Relaxed surfaces of CaY2Ge4O12 (Cmme)

Miller indices refer to the conventional cell with roughly a = 14.3 Å, b = 14.3 Å, c = 5.1 Å. A slab's termination, or an adsorbate's site, needn't be the most stable one. Unless it was free, the lattice is the bulk crystal's, which may come from another functional.

A (041) slab (6 Ca, 24 Ge, 72 O and 12 Y atoms), relaxed in r2SCAN:
114
Lattice="14.1591 0 0 -7.0795 12.3749 0 0 0 23.8128" pbc="T T F"
O -5.547 10.78 7.937
O 5.547 10.78 7.937
O -2.054 4.625 8.09
O 2.054 4.625 8.09
O 2.533 1.696 8.275
O 11.626 1.696 8.275
O -2.687 8.03 8.286
O 2.687 8.03 8.286
O 0 2.517 8.505
Ca 0 0.13 8.721
O 0 8.672 8.665
O -1.785 10.893 8.671
O 1.785 10.893 8.671
Ge -1.666 3.101 8.818
Ge 1.666 3.101 8.818
Y -3.289 6.101 8.89
Y 3.289 6.101 8.89
O 5.348 1.334 8.969
O 8.811 1.334 8.969
Ge -1.646 9.189 9.009
Ge 1.646 9.189 9.009
Y -3.63 12.272 9.028
Y 3.63 12.272 9.028
Ge 5.533 9.58 9.184
Ge 8.627 9.58 9.184
Ca 0 12.158 9.219
Ge 5.421 2.832 9.749
Ge 8.738 2.832 9.749
O 7.08 3.522 9.692
O 4.457 4.254 9.776
O 9.702 4.254 9.776
O 5.331 7.693 9.776
O 8.828 7.693 9.776
O -4.09 10.128 9.912
O 4.09 10.128 9.912
O 7.08 9.772 10.048
O 1.683 0.271 10.453
O 12.476 0.271 10.453
O -1.733 3.405 10.576
O 1.733 3.405 10.576
O -1.772 9.016 10.839
O 1.772 9.016 10.839
O -2.733 6.331 11.006
O 2.733 6.331 11.006
O -2.65 12.268 11.277
O 2.65 12.268 11.277
O 0 6.713 11.389
Ge 5.448 7.458 11.545
Ge 8.711 7.458 11.545
O 7.08 0.486 11.633
O 5.331 2.561 11.639
O 8.828 2.561 11.639
Ge -1.584 7.464 11.741
Ge 1.584 7.464 11.741
Ca 0 4.156 11.906
Y 3.297 4.156 11.906
Ca 7.08 4.156 11.906
Y 10.862 4.156 11.906
Y -3.54 10.343 11.906
Y 3.54 10.343 11.906
Ge 1.584 0.848 12.072
Ge 12.575 0.848 12.072
O 5.331 5.751 12.173
O 8.828 5.751 12.173
O 7.08 7.825 12.179
Ge 5.448 0.854 12.268
Ge 8.711 0.854 12.268
O 0 1.598 12.424
O -4.429 8.419 12.536
O 4.429 8.419 12.536
O 2.733 1.98 12.807
O 11.426 1.98 12.807
O -5.307 11.67 12.974
O 5.307 11.67 12.974
O -1.733 4.907 13.237
O 1.733 4.907 13.237
O -1.683 8.041 13.36
O 1.683 8.041 13.36
O 0 10.914 13.765
O -2.989 10.559 13.901
O 2.989 10.559 13.901
O 5.331 0.619 14.037
O 8.828 0.619 14.037
O 4.457 4.057 14.037
O 9.702 4.057 14.037
O 7.08 4.789 14.12
Ge 5.421 5.479 14.064
Ge 8.738 5.479 14.064
Ca 7.08 8.528 14.594
Ge -1.547 11.106 14.629
Ge 1.547 11.106 14.629
O 5.348 6.978 14.844
O 8.811 6.978 14.844
Y -3.45 8.414 14.785
Y 3.45 8.414 14.785
Ge -5.433 11.497 14.804
Ge 5.433 11.497 14.804
Y 3.289 2.211 14.923
Y 10.87 2.211 14.923
Ge -1.666 5.211 14.995
Ge 1.666 5.211 14.995
Ca 0 8.182 15.092
O -5.294 9.794 15.142
O 5.294 9.794 15.142
O 7.08 12.015 15.148
O 0 5.795 15.308
O 2.687 0.281 15.527
O 11.472 0.281 15.527
O -2.533 6.615 15.538
O 2.533 6.615 15.538
O -2.054 3.686 15.723
O 2.054 3.686 15.723
O -1.533 9.906 15.876
O 1.533 9.906 15.876

A (041) slab with H added as an adsorbate (6 Ca, 24 Ge, 1 H, 72 O and 12 Y atoms, net moment 0.5 μB), relaxed in r2SCAN with the first 70 atoms held:
115
Lattice="14.1591 0 0 -7.0795 12.3749 0 0 0 23.8128" pbc="T T F"
O -5.547 10.78 6.687
O 5.547 10.78 6.687
O -2.054 4.625 6.84
O 2.054 4.625 6.84
O 2.533 1.696 7.025
O 11.626 1.696 7.025
O -2.687 8.03 7.036
O 2.687 8.03 7.036
O 0 2.517 7.255
O 0 8.672 7.415
O -1.785 10.893 7.421
O 1.785 10.893 7.421
Ca 0 0.13 7.471
Ge -1.666 3.101 7.568
Ge 1.666 3.101 7.568
Y -3.289 6.101 7.64
Y 3.289 6.101 7.64
O 5.348 1.334 7.719
O 8.811 1.334 7.719
Ge -1.646 9.189 7.759
Ge 1.646 9.189 7.759
Y -3.63 12.272 7.778
Y 3.63 12.272 7.778
Ge 5.533 9.58 7.934
Ge 8.627 9.58 7.934
Ca 0 12.158 7.969
O 7.08 3.522 8.442
Ge 5.421 2.832 8.499
Ge 8.738 2.832 8.499
O 4.457 4.254 8.526
O 9.702 4.254 8.526
O 5.331 7.693 8.526
O 8.828 7.693 8.526
O -4.09 10.128 8.662
O 4.09 10.128 8.662
O 7.08 9.772 8.798
O 1.683 0.271 9.203
O 12.476 0.271 9.203
O -1.733 3.405 9.326
O 1.733 3.405 9.326
O -1.772 9.016 9.589
O 1.772 9.016 9.589
O -2.733 6.331 9.756
O 2.733 6.331 9.756
O -2.65 12.268 10.027
O 2.65 12.268 10.027
O 0 6.713 10.139
Ge 5.448 7.458 10.295
Ge 8.711 7.458 10.295
O 7.08 0.486 10.383
O 5.331 2.561 10.389
O 8.828 2.561 10.389
Ge -1.584 7.464 10.491
Ge 1.584 7.464 10.491
Ca 0 4.156 10.656
Y 3.297 4.156 10.656
Ca 7.08 4.156 10.656
Y 10.862 4.156 10.656
Y -3.54 10.343 10.656
Y 3.54 10.343 10.656
Ge 1.584 0.848 10.822
Ge 12.575 0.848 10.822
O 5.331 5.751 10.923
O 8.828 5.751 10.923
O 7.08 7.825 10.929
Ge 5.448 0.854 11.018
Ge 8.711 0.854 11.018
O 0 1.598 11.174
O -4.429 8.419 11.286
O 4.429 8.419 11.286
O 11.408 1.949 11.572
O 2.72 1.985 11.563
O 5.214 11.659 11.743
O -5.261 11.677 11.75
O -1.682 4.768 12.036
O 1.711 4.796 12.055
O -1.711 7.934 12.115
O 1.702 7.845 12.16
O -0.007 10.548 12.252
O 5.377 0.983 12.719
O 8.815 0.661 12.758
O 9.747 4.046 12.809
Ge 5.449 5.447 12.796
Ge 8.746 5.45 12.803
O -2.781 10.61 12.771
O 4.326 4.142 12.884
O 7.086 4.727 12.882
O 2.683 10.378 12.993
Ca 7.143 8.517 13.299
Ge 1.254 11.32 13.253
Y 3.553 8.25 13.412
Y 3.618 1.984 13.528
Y -3.417 8.322 13.545
O 5.393 6.946 13.6
O 8.828 6.929 13.634
Ge -1.246 10.603 13.59
Ge 5.415 11.445 13.563
Ge -5.415 11.483 13.568
Y 10.773 2.097 13.659
Ca -0.146 7.623 13.724
Ge -1.698 4.962 13.794
Ge 1.719 5.129 13.757
O 5.269 9.729 13.837
O -5.23 9.782 13.892
O 7.067 11.931 13.893
O 0.03 5.379 14.234
O 11.451 0.209 14.309
O 2.611 0.331 14.32
O -2.421 6.457 14.266
O 2.492 6.545 14.367
O 12.062 3.474 14.561
O 2.176 3.574 14.605
O -1.497 9.177 14.561
O 0.071 11.502 14.567
H 1.419 3.265 15.12

A (041) slab with H added as an adsorbate (6 Ca, 24 Ge, 1 H, 72 O and 12 Y atoms, net moment 0.8 μB), relaxed in r2SCAN with the first 70 atoms held:
115
Lattice="14.1591 0 0 -7.0795 12.3749 0 0 0 23.8128" pbc="T T F"
O -5.547 10.78 6.687
O 5.547 10.78 6.687
O -2.054 4.625 6.84
O 2.054 4.625 6.84
O 2.533 1.696 7.025
O 11.626 1.696 7.025
O -2.687 8.03 7.036
O 2.687 8.03 7.036
O 0 2.517 7.255
O 0 8.672 7.415
O -1.785 10.893 7.421
O 1.785 10.893 7.421
Ca 0 0.13 7.471
Ge -1.666 3.101 7.568
Ge 1.666 3.101 7.568
Y -3.289 6.101 7.64
Y 3.289 6.101 7.64
O 5.348 1.334 7.719
O 8.811 1.334 7.719
Ge -1.646 9.189 7.759
Ge 1.646 9.189 7.759
Y -3.63 12.272 7.778
Y 3.63 12.272 7.778
Ge 5.533 9.58 7.934
Ge 8.627 9.58 7.934
Ca 0 12.158 7.969
O 7.08 3.522 8.442
Ge 5.421 2.832 8.499
Ge 8.738 2.832 8.499
O 4.457 4.254 8.526
O 9.702 4.254 8.526
O 5.331 7.693 8.526
O 8.828 7.693 8.526
O -4.09 10.128 8.662
O 4.09 10.128 8.662
O 7.08 9.772 8.798
O 1.683 0.271 9.203
O 12.476 0.271 9.203
O -1.733 3.405 9.326
O 1.733 3.405 9.326
O -1.772 9.016 9.589
O 1.772 9.016 9.589
O -2.733 6.331 9.756
O 2.733 6.331 9.756
O -2.65 12.268 10.027
O 2.65 12.268 10.027
O 0 6.713 10.139
Ge 5.448 7.458 10.295
Ge 8.711 7.458 10.295
O 7.08 0.486 10.383
O 5.331 2.561 10.389
O 8.828 2.561 10.389
Ge -1.584 7.464 10.491
Ge 1.584 7.464 10.491
Ca 0 4.156 10.656
Y 3.297 4.156 10.656
Ca 7.08 4.156 10.656
Y 10.862 4.156 10.656
Y -3.54 10.343 10.656
Y 3.54 10.343 10.656
Ge 1.584 0.848 10.822
Ge 12.575 0.848 10.822
O 5.331 5.751 10.923
O 8.828 5.751 10.923
O 7.08 7.825 10.929
Ge 5.448 0.854 11.018
Ge 8.711 0.854 11.018
O 0 1.598 11.174
O -4.429 8.419 11.286
O 4.429 8.419 11.286
O 2.714 1.98 11.583
O 11.441 1.978 11.583
O -5.25 11.652 11.724
O 5.232 11.655 11.729
O -1.738 4.882 12.037
O 1.736 4.893 12.029
O -1.685 7.962 12.12
O 1.684 7.972 12.12
O 5.286 0.763 12.753
O 8.863 0.756 12.761
O 4.43 4.035 12.788
O 9.729 4.032 12.791
Ge 5.438 5.421 12.786
Ge 8.725 5.425 12.787
O -2.735 10.403 12.845
O -0.013 10.876 12.812
O 7.082 4.717 12.881
O 2.736 10.402 12.869
Ca 7.079 8.491 13.31
Y -3.552 8.292 13.414
Y 3.555 8.271 13.412
Ge 1.518 11.448 13.503
Ge -5.436 11.462 13.543
Ge 5.417 11.461 13.549
O 5.361 6.912 13.603
O 8.804 6.915 13.603
Ca -0.007 7.794 13.611
Ge -1.562 11.457 13.591
Y 3.354 2.158 13.69
Y 10.832 2.178 13.69
Ge -1.7 5.144 13.796
Ge 1.705 5.133 13.792
O 5.275 9.748 13.854
O -5.289 9.751 13.852
O 7.069 11.962 13.87
O 0.004 5.604 14.12
O 2.686 0.238 14.255
O 11.447 0.235 14.262
O -2.394 6.676 14.314
O 2.405 6.664 14.313
O 2.166 3.664 14.555
O 12.002 3.677 14.571
O -1.275 11.645 15.227
O 1.357 11.64 15.211
H 0.349 11.68 15.373

A (041) slab (6 Ca, 24 Ge, 72 O and 12 Y atoms), relaxed in r2SCAN with the first 70 atoms held:
114
Lattice="14.1591 0 0 -7.0795 12.3749 0 0 0 23.8128" pbc="T T F"
O -5.547 10.78 6.687
O 5.547 10.78 6.687
O -2.054 4.625 6.84
O 2.054 4.625 6.84
O 2.533 1.696 7.025
O 11.626 1.696 7.025
O -2.687 8.03 7.036
O 2.687 8.03 7.036
O 0 2.517 7.255
O 0 8.672 7.415
O -1.785 10.893 7.421
O 1.785 10.893 7.421
Ca 0 0.13 7.471
Ge -1.666 3.101 7.568
Ge 1.666 3.101 7.568
Y -3.289 6.101 7.64
Y 3.289 6.101 7.64
O 5.348 1.334 7.719
O 8.811 1.334 7.719
Ge -1.646 9.189 7.759
Ge 1.646 9.189 7.759
Y -3.63 12.272 7.778
Y 3.63 12.272 7.778
Ge 5.533 9.58 7.934
Ge 8.627 9.58 7.934
Ca 0 12.158 7.969
O 7.08 3.522 8.442
Ge 5.421 2.832 8.499
Ge 8.738 2.832 8.499
O 4.457 4.254 8.526
O 9.702 4.254 8.526
O 5.331 7.693 8.526
O 8.828 7.693 8.526
O -4.09 10.128 8.662
O 4.09 10.128 8.662
O 7.08 9.772 8.798
O 1.683 0.271 9.203
O 12.476 0.271 9.203
O -1.733 3.405 9.326
O 1.733 3.405 9.326
O -1.772 9.016 9.589
O 1.772 9.016 9.589
O -2.733 6.331 9.756
O 2.733 6.331 9.756
O -2.65 12.268 10.027
O 2.65 12.268 10.027
O 0 6.713 10.139
Ge 5.448 7.458 10.295
Ge 8.711 7.458 10.295
O 7.08 0.486 10.383
O 5.331 2.561 10.389
O 8.828 2.561 10.389
Ge -1.584 7.464 10.491
Ge 1.584 7.464 10.491
Ca 0 4.156 10.656
Y 3.297 4.156 10.656
Ca 7.08 4.156 10.656
Y 10.862 4.156 10.656
Y -3.54 10.343 10.656
Y 3.54 10.343 10.656
Ge 1.584 0.848 10.822
Ge 12.575 0.848 10.822
O 5.331 5.751 10.923
O 8.828 5.751 10.923
O 7.08 7.825 10.929
Ge 5.448 0.854 11.018
Ge 8.711 0.854 11.018
O 0 1.598 11.174
O -4.429 8.419 11.286
O 4.429 8.419 11.286
O 2.761 1.93 11.572
O 11.398 1.93 11.572
O -5.158 11.606 11.662
O 5.158 11.606 11.662
O -1.729 4.872 12.042
O 1.729 4.872 12.042
O -1.645 8.001 12.104
O 1.645 8.001 12.104
O 5.425 0.905 12.717
O 8.734 0.905 12.717
O 4.428 4.047 12.754
O 9.731 4.047 12.754
Ge 5.421 5.426 12.813
Ge 8.738 5.426 12.813
O 7.08 4.771 12.882
O -2.523 10.542 12.867
O 2.523 10.542 12.867
Y -3.443 8.25 13.418
Y 3.443 8.25 13.418
O 7.08 10.835 13.386
Ca 7.08 8.576 13.534
Ge -5.404 11.333 13.463
Ge 5.403 11.333 13.464
O 5.313 6.938 13.586
O 8.846 6.938 13.586
Ca 0 7.509 13.66
Ge -1.732 4.998 13.825
Ge 1.732 4.998 13.825
Ge -1.674 11.764 13.815
Ge 1.674 11.764 13.815
Y 3.424 1.939 13.857
Y 10.735 1.939 13.857
O -4.938 9.728 13.986
O 4.938 9.728 13.986
O 0 11.147 13.966
O 1.924 0.471 14.156
O 12.235 0.471 14.156
O 0 5.316 14.185
O -2.267 6.629 14.3
O 2.266 6.629 14.3
O 2.359 3.627 14.621
O 11.8 3.627 14.621
O 4.643 0.304 15.022
O 9.516 0.304 15.023

A (041) slab (6 Ca, 24 Ge, 72 O and 12 Y atoms), relaxed in HSE06+D4 with the first 70 atoms held:
114
Lattice="14.1591 0 0 -7.0795 12.3749 0 0 0 23.8128" pbc="T T F"
O -5.547 10.78 6.687
O 5.547 10.78 6.687
O -2.054 4.625 6.84
O 2.054 4.625 6.84
O 2.533 1.696 7.025
O 11.626 1.696 7.025
O -2.687 8.03 7.036
O 2.687 8.03 7.036
O 0 2.517 7.255
O 0 8.672 7.415
O -1.785 10.893 7.421
O 1.785 10.893 7.421
Ca 0 0.13 7.471
Ge -1.666 3.101 7.568
Ge 1.666 3.101 7.568
Y -3.289 6.101 7.64
Y 3.289 6.101 7.64
O 5.348 1.334 7.719
O 8.811 1.334 7.719
Ge -1.646 9.189 7.759
Ge 1.646 9.189 7.759
Y -3.63 12.272 7.778
Y 3.63 12.272 7.778
Ge 5.533 9.58 7.934
Ge 8.627 9.58 7.934
Ca 0 12.158 7.969
O 7.08 3.522 8.442
Ge 5.421 2.832 8.499
Ge 8.738 2.832 8.499
O 4.457 4.254 8.526
O 9.702 4.254 8.526
O 5.331 7.693 8.526
O 8.828 7.693 8.526
O -4.09 10.128 8.662
O 4.09 10.128 8.662
O 7.08 9.772 8.798
O 1.683 0.271 9.203
O 12.476 0.271 9.203
O -1.733 3.405 9.326
O 1.733 3.405 9.326
O -1.772 9.016 9.589
O 1.772 9.016 9.589
O -2.733 6.331 9.756
O 2.733 6.331 9.756
O -2.65 12.268 10.027
O 2.65 12.268 10.027
O 0 6.713 10.139
Ge 5.448 7.458 10.295
Ge 8.711 7.458 10.295
O 7.08 0.486 10.383
O 5.331 2.561 10.389
O 8.828 2.561 10.389
Ge -1.584 7.464 10.491
Ge 1.584 7.464 10.491
Ca 0 4.156 10.656
Y 3.297 4.156 10.656
Ca 7.08 4.156 10.656
Y 10.862 4.156 10.656
Y -3.54 10.343 10.656
Y 3.54 10.343 10.656
Ge 1.584 0.848 10.822
Ge 12.575 0.848 10.822
O 5.331 5.751 10.923
O 8.828 5.751 10.923
O 7.08 7.825 10.929
Ge 5.448 0.854 11.018
Ge 8.711 0.854 11.018
O 0 1.598 11.174
O -4.429 8.419 11.286
O 4.429 8.419 11.286
O 2.758 1.926 11.568
O 11.401 1.926 11.568
O -5.142 11.608 11.648
O 5.142 11.609 11.648
O -1.732 4.866 12.021
O 1.732 4.866 12.021
O -1.65 7.995 12.1
O 1.65 7.995 12.1
O 5.419 0.901 12.709
O 8.74 0.901 12.709
O 4.422 4.055 12.738
O 9.737 4.055 12.738
Ge 5.42 5.422 12.799
Ge 8.739 5.422 12.799
O -2.513 10.538 12.838
O 2.513 10.538 12.839
O 7.08 4.779 12.866
O 7.08 10.804 13.307
Y -3.449 8.24 13.402
Y 3.449 8.24 13.402
Ge -5.413 11.317 13.436
Ge 5.413 11.317 13.436
Ca 7.08 8.558 13.509
O 5.308 6.932 13.568
O 8.851 6.933 13.568
Ca 0 7.5 13.629
Y 3.393 1.917 13.838
Y 10.766 1.917 13.838
Ge -1.732 4.991 13.798
Ge 1.732 4.991 13.798
Ge -1.677 11.758 13.79
Ge 1.677 11.759 13.79
O -4.936 9.723 13.962
O 4.936 9.723 13.961
O 0 11.166 13.954
O 1.899 0.454 14.128
O 12.259 0.454 14.128
O 0 5.316 14.141
O -2.274 6.616 14.27
O 2.274 6.616 14.27
O 2.349 3.615 14.584
O 11.81 3.615 14.584
O 4.613 0.28 14.989
O 9.546 0.281 14.989

A (041) slab with H added as an adsorbate (6 Ca, 24 Ge, 1 H, 72 O and 12 Y atoms, net moment 1 μB), relaxed in HSE06+D4 with the first 70 atoms held:
115
Lattice="14.1591 0 0 -7.0795 12.3749 0 0 0 23.8128" pbc="T T F"
O -5.547 10.78 6.687
O 5.547 10.78 6.687
O -2.054 4.625 6.84
O 2.054 4.625 6.84
O 2.533 1.696 7.025
O 11.626 1.696 7.025
O -2.687 8.03 7.036
O 2.687 8.03 7.036
O 0 2.517 7.255
O 0 8.672 7.415
O -1.785 10.893 7.421
O 1.785 10.893 7.421
Ca 0 0.13 7.471
Ge -1.666 3.101 7.568
Ge 1.666 3.101 7.568
Y -3.289 6.101 7.64
Y 3.289 6.101 7.64
O 5.348 1.334 7.719
O 8.811 1.334 7.719
Ge -1.646 9.189 7.759
Ge 1.646 9.189 7.759
Y -3.63 12.272 7.778
Y 3.63 12.272 7.778
Ge 5.533 9.58 7.934
Ge 8.627 9.58 7.934
Ca 0 12.158 7.969
O 7.08 3.522 8.442
Ge 5.421 2.832 8.499
Ge 8.738 2.832 8.499
O 4.457 4.254 8.526
O 9.702 4.254 8.526
O 5.331 7.693 8.526
O 8.828 7.693 8.526
O -4.09 10.128 8.662
O 4.09 10.128 8.662
O 7.08 9.772 8.798
O 1.683 0.271 9.203
O 12.476 0.271 9.203
O -1.733 3.405 9.326
O 1.733 3.405 9.326
O -1.772 9.016 9.589
O 1.772 9.016 9.589
O -2.733 6.331 9.756
O 2.733 6.331 9.756
O -2.65 12.268 10.027
O 2.65 12.268 10.027
O 0 6.713 10.139
Ge 5.448 7.458 10.295
Ge 8.711 7.458 10.295
O 7.08 0.486 10.383
O 5.331 2.561 10.389
O 8.828 2.561 10.389
Ge -1.584 7.464 10.491
Ge 1.584 7.464 10.491
Ca 0 4.156 10.656
Y 3.297 4.156 10.656
Ca 7.08 4.156 10.656
Y 10.862 4.156 10.656
Y -3.54 10.343 10.656
Y 3.54 10.343 10.656
Ge 1.584 0.848 10.822
Ge 12.575 0.848 10.822
O 5.331 5.751 10.923
O 8.828 5.751 10.923
O 7.08 7.825 10.929
Ge 5.448 0.854 11.018
Ge 8.711 0.854 11.018
O 0 1.598 11.174
O -4.429 8.419 11.286
O 4.429 8.419 11.286
O 2.713 1.978 11.574
O 11.441 1.975 11.574
O -5.247 11.654 11.712
O 5.23 11.656 11.715
O -1.743 4.872 12.02
O 1.741 4.885 12.013
O -1.683 7.956 12.117
O 1.683 7.967 12.116
O 5.28 0.75 12.747
O -0.014 10.907 12.74
O 8.867 0.744 12.754
O 4.429 4.038 12.773
O 9.73 4.036 12.777
Ge 5.436 5.42 12.772
Ge 8.727 5.423 12.773
O -2.735 10.39 12.806
O 2.733 10.394 12.829
O 7.082 4.729 12.865
Ca 7.078 8.487 13.308
Y -3.549 8.285 13.394
Y 3.552 8.265 13.391
Ge -1.556 11.432 13.548
Ge 1.511 11.429 13.46
Ge -5.433 11.454 13.521
Ge 5.416 11.452 13.527
O 5.349 6.908 13.581
O 8.812 6.912 13.582
Ca -0.007 7.759 13.593
Y 3.341 2.155 13.666
Y 10.841 2.173 13.667
Ge -1.702 5.13 13.774
Ge 1.707 5.122 13.769
O -5.281 9.746 13.826
O 5.266 9.744 13.828
O 7.07 11.932 13.841
O 0.003 5.578 14.085
O 2.676 0.242 14.225
O 11.457 0.238 14.229
O -2.395 6.659 14.283
O 2.401 6.653 14.283
O 2.17 3.656 14.528
O 11.999 3.665 14.543
O -1.267 11.534 15.187
O 1.347 11.542 15.17
H 0.342 11.574 15.338

A (210) slab (8 Ca, 32 Ge, 96 O and 16 Y atoms), relaxed in r2SCAN with the first 54 atoms held:
152
Lattice="5.0708 0 0 0 31.7024 0 0 0 27.9769" pbc="T T F"
Ge 2.556 15.111 11.818
Ge 2.515 30.962 11.818
O 3.839 2.671 12.277
O 1.231 18.522 12.277
O 1.704 0.786 12.392
Y 0 4.743 12.405
O 1.704 8.699 12.417
Ca 0 12.668 12.405
O 3.367 16.637 12.392
Y 0 20.594 12.405
O 3.367 24.551 12.417
Ca 0 28.52 12.405
O 3.839 6.815 12.533
O 1.231 22.666 12.533
Ge 2.515 10.226 12.992
Ge 2.556 26.077 12.992
O 1.786 14.323 13.231
O 3.285 30.174 13.231
Ge 2.515 2.163 13.267
Ge 2.556 18.014 13.267
O 1.25 11.202 13.61
O 3.821 27.053 13.61
O 1.25 3.243 13.676
O 3.821 19.094 13.676
O 1.231 6.09 13.984
Y 0 7.915 13.988
O 3.839 9.74 13.993
O 3.839 21.941 13.984
Y 0 23.766 13.988
O 1.231 25.591 13.993
O 3.821 12.587 14.301
O 1.25 28.438 14.301
O 3.821 4.628 14.367
O 1.25 20.48 14.367
O 3.285 1.508 14.746
Ge 2.556 13.667 14.71
O 1.786 17.359 14.746
Ge 2.515 29.518 14.71
Ge 2.556 5.604 14.985
Ge 2.515 21.455 14.985
O 1.231 9.015 15.444
O 3.839 24.867 15.444
Ca 0 3.162 15.572
O 3.367 7.131 15.56
Y 0 11.087 15.572
O 3.367 15.044 15.584
Ca 0 19.013 15.572
O 1.704 22.982 15.56
Y 0 26.939 15.572
O 1.704 30.895 15.584
O 1.231 13.16 15.7
O 3.839 29.011 15.7
Ge 2.515 0.72 16.159
Ge 2.556 16.571 16.159
O 1.826 25.402 7.566
O 4.305 28.381 7.613
O 3.6 31.297 7.922
O 1.462 15.266 8.008
Y 5.064 26.525 7.954
O 0.765 7.927 8.235
O 4.276 24.077 8.294
O 1.957 4.649 8.4
O 3.237 20.597 8.451
Ge 2.769 24.719 8.801
Y 4.963 29.826 8.936
Ge 2.816 0.614 8.993
Ca 0.216 5.826 8.962
O 3.75 12.46 9.013
Ge 2.243 16.405 8.986
Ge 1.828 8.81 9.132
Ca 4.87 22.045 9.059
O 1.121 0.493 9.236
O 1.702 10.507 9.222
O 1.661 18.061 9.209
O 1.235 27.921 9.189
O 3.465 2.259 9.326
Y 5.018 14.169 9.267
O 3.941 16.268 9.285
Ge 2.475 19.774 9.712
O 3.508 26.169 9.674
Ge 2.609 3.852 9.757
O 1.847 23.756 10.005
O 3.106 8.12 10.085
Ge 2.586 11.812 10.076
Ge 2.571 27.593 10.198
O 1.016 20.472 10.34
O 3.895 4.808 10.449
O 1.317 12.926 10.525
O 1.405 15.752 10.639
O 3.715 28.825 10.58
O 3.63 31.616 10.624
Y 5.012 17.654 10.759
Y 0.114 1.609 10.858
O 1.328 3.377 10.878
O 3.609 19.193 10.934
O 1.199 6.27 11.072
O 3.809 22.056 11.137
O 1.165 30.09 11.225
O 3.906 14.225 11.252
Ge 2.565 23.174 11.531
Ge 2.491 7.263 11.571
O 3.274 11.104 11.585
O 1.758 26.947 11.672
O 1.758 4.734 16.305
Ge 2.565 8.508 16.446
O 3.274 20.578 16.392
Ge 2.491 24.418 16.406
O 3.906 17.456 16.725
O 1.165 1.592 16.752
O 3.809 9.626 16.84
O 1.199 25.411 16.905
O 3.609 12.489 17.043
O 1.328 28.305 17.099
Y 0.114 30.073 17.119
Y 5.012 14.028 17.218
O 1.405 15.93 17.338
O 3.63 0.065 17.353
O 3.715 2.857 17.397
O 1.317 18.755 17.452
O 3.895 26.873 17.528
O 1.016 11.21 17.636
Ge 2.571 4.088 17.779
Ge 2.586 19.869 17.901
O 3.106 23.562 17.892
O 1.847 7.925 17.972
Ge 2.609 27.83 18.22
O 3.508 5.513 18.303
Ge 2.475 11.908 18.265
O 3.941 15.413 18.692
Y 5.018 17.512 18.71
O 3.465 29.423 18.65
O 1.121 31.189 18.741
O 1.235 3.761 18.788
O 1.661 13.62 18.768
O 1.702 21.174 18.755
Ge 1.828 22.872 18.845
Ca 4.87 9.637 18.918
Y 4.963 1.856 19.041
Ge 2.243 15.277 18.991
O 3.75 19.222 18.964
Ca 0.216 25.855 19.015
Ge 2.816 31.067 18.984
Ge 2.769 6.963 19.176
O 3.237 11.085 19.526
O 1.957 27.032 19.576
O 4.276 7.604 19.683
O 0.765 23.754 19.742
Y 5.064 5.157 20.023
O 1.462 16.415 19.969
O 3.6 0.385 20.055
O 4.305 3.3 20.364
O 1.826 6.28 20.411
